Relaxed crystal structures

Sr3Bi2Fe2O9 (Fmm2), relaxed in r2SCAN:
{"group": "Fmm2", "cell": {"a": 5.291, "b": 33.626, "c": 5.389}, "sites": [["Sr", "4a", 0, 0, 0.5], ["Sr", "8c", 0, 0.1152, 0.4996], ["Fe", "8c", 0, 0.0567, 0], ["Bi", "8c", 0, 0.1994, 0.0375], ["O", "4a", 0, 0, 0], ["O", "16e", 0.2499, 0.0653, 0.2501], ["O", "8c", 0, 0.1399, 0.9953], ["O", "8c", 0, 0.1967, 0.4343]]}

Sr7Fe2O10 (R-3m), relaxed in r2SCAN:
{"group": "R-3m", "cell": {"a": 3.62, "c": 79.285}, "sites": [["Sr", "3a", 0, 0, 0], ["Sr", "6c", 0, 0, 0.3711], ["Sr", "6c", 0, 0, 0.2578], ["Sr", "6c", 0, 0, 0.1134], ["Fe", "6c", 0, 0, 0.1813], ["O", "6c", 0, 0, 0.3145], ["O", "6c", 0, 0, 0.0566], ["O", "6c", 0, 0, 0.4277], ["O", "6c", 0, 0, 0.2037], ["O", "6c", 0, 0, 0.1556]]}

Sr8Fe2O7N2 (C2/m), relaxed in r2SCAN:
{"group": "C2/m", "cell": {"a": 6.324, "b": 3.6, "c": 26.959, "beta": 93.61}, "sites": [["Sr", "4i", 0.0437, 0, 0.1668], ["Sr", "4i", 0.2603, 0, 0.722], ["Sr", "4i", 0.3479, 0, 0.0556], ["Sr", "4i", 0.4373, 0, 0.3892], ["Fe", "4i", 0.1508, 0, 0.4783], ["O", "2a", 0, 0, 0], ["O", "4i", 0.087, 0, 0.3335], ["O", "4i", 0.3042, 0, 0.8888], ["O", "4i", 0.3915, 0, 0.2224], ["N", "4i", 0.2273, 0, 0.5481]]}

Sr8Fe2As2O7 (R-3m), relaxed in r2SCAN:
{"group": "R-3m", "cell": {"a": 3.737, "c": 84.992}, "sites": [["Sr", "6c", 0, 0, 0.3506], ["Sr", "6c", 0, 0, 0.0517], ["Sr", "6c", 0, 0, 0.2472], ["Sr", "6c", 0, 0, 0.4539], ["Fe", "6c", 0, 0, 0.1582], ["As", "6c", 0, 0, 0.1873], ["O", "3a", 0, 0, 0], ["O", "6c", 0, 0, 0.2989], ["O", "6c", 0, 0, 0.4023], ["O", "6c", 0, 0, 0.1034]]}

Sr4FeOS4 (R-3m), relaxed in r2SCAN:
{"group": "R-3m", "cell": {"a": 4.184, "c": 94.79}, "sites": [["Sr", "6c", 0, 0, 0.352], ["Sr", "6c", 0, 0, 0.0561], ["Sr", "6c", 0, 0, 0.2399], ["Sr", "6c", 0, 0, 0.4642], ["Fe", "6c", 0, 0, 0.1731], ["O", "6c", 0, 0, 0.1917], ["S", "3a", 0, 0, 0], ["S", "3b", 0, 0, 0.5], ["S", "6c", 0, 0, 0.2959], ["S", "6c", 0, 0, 0.4081], ["S", "6c", 0, 0, 0.1121]]}

Sr4ZnOS4 (R-3m), no spin, relaxed in r2SCAN:
{"group": "R-3m", "cell": {"a": 4.159, "c": 98.301}, "sites": [["Sr", "6c", 0, 0, 0.3515], ["Sr", "6c", 0, 0, 0.0544], ["Sr", "6c", 0, 0, 0.2426], ["Sr", "6c", 0, 0, 0.4605], ["Zn", "6c", 0, 0, 0.1777], ["O", "6c", 0, 0, 0.1959], ["S", "3a", 0, 0, 0], ["S", "3b", 0, 0, 0.5], ["S", "6c", 0, 0, 0.2971], ["S", "6c", 0, 0, 0.4057], ["S", "6c", 0, 0, 0.1086]]}

Sr4FeOSe4 (R-3m), relaxed in r2SCAN:
{"group": "R-3m", "cell": {"a": 4.335, "c": 97.677}, "sites": [["Sr", "6c", 0, 0, 0.3522], ["Sr", "6c", 0, 0, 0.0566], ["Sr", "6c", 0, 0, 0.239], ["Sr", "6c", 0, 0, 0.4654], ["Fe", "6c", 0, 0, 0.1732], ["O", "6c", 0, 0, 0.1912], ["Se", "3a", 0, 0, 0], ["Se", "3b", 0, 0, 0.5], ["Se", "6c", 0, 0, 0.2956], ["Se", "6c", 0, 0, 0.4088], ["Se", "6c", 0, 0, 0.1132]]}

Sr4FeOS4 (P63mc), relaxed in r2SCAN:
{"group": "P6_3mc", "cell": {"a": 4.156, "c": 32.217}, "sites": [["Sr", "2b", "1/3", "2/3", 0], ["O", "2a", 0, 0, 0.0284], ["Fe", "2a", 0, 0, 0.0835], ["S", "2b", "1/3", "2/3", 0.1088], ["Sr", "2b", "1/3", "2/3", 0.6681], ["S", "2a", 0, 0, 0.2201], ["Sr", "2b", "1/3", "2/3", 0.2787], ["S", "2b", "1/3", "2/3", 0.8308], ["Sr", "2a", 0, 0, 0.3894], ["S", "2b", "1/3", "2/3", 0.4413]]}

Sr4FeOS4 (Cmc21), relaxed in r2SCAN:
{"group": "Cmc2_1", "cell": {"a": 4.178, "b": 38.421, "c": 6.034}, "sites": [["Fe", "4a", 0, 0.0196, 0.25], ["O", "4a", 0, 0.0196, 0.9373], ["Sr", "4a", 0, 0.5524, 0.8394], ["S", "4a", 0, 0.5516, 0.3387], ["S", "4a", 0, 0.1102, 0.836], ["Sr", "4a", 0, 0.1097, 0.3375], ["Sr", "4a", 0, 0.6657, 0.8364], ["S", "4a", 0, 0.6654, 0.3364], ["S", "4a", 0, 0.2221, 0.8364], ["Sr", "4a", 0, 0.2219, 0.3364]]}

Sr8Fe2Sb2O7 (R-3m), relaxed in r2SCAN:
{"group": "R-3m", "cell": {"a": 3.746, "c": 88.382}, "sites": [["Sr", "6c", 0, 0, 0.3499], ["Sr", "6c", 0, 0, 0.0496], ["Sr", "6c", 0, 0, 0.2507], ["Sr", "6c", 0, 0, 0.449], ["Fe", "6c", 0, 0, 0.1596], ["Sb", "6c", 0, 0, 0.1898], ["O", "3a", 0, 0, 0], ["O", "6c", 0, 0, 0.3002], ["O", "6c", 0, 0, 0.3996], ["O", "6c", 0, 0, 0.0994]]}
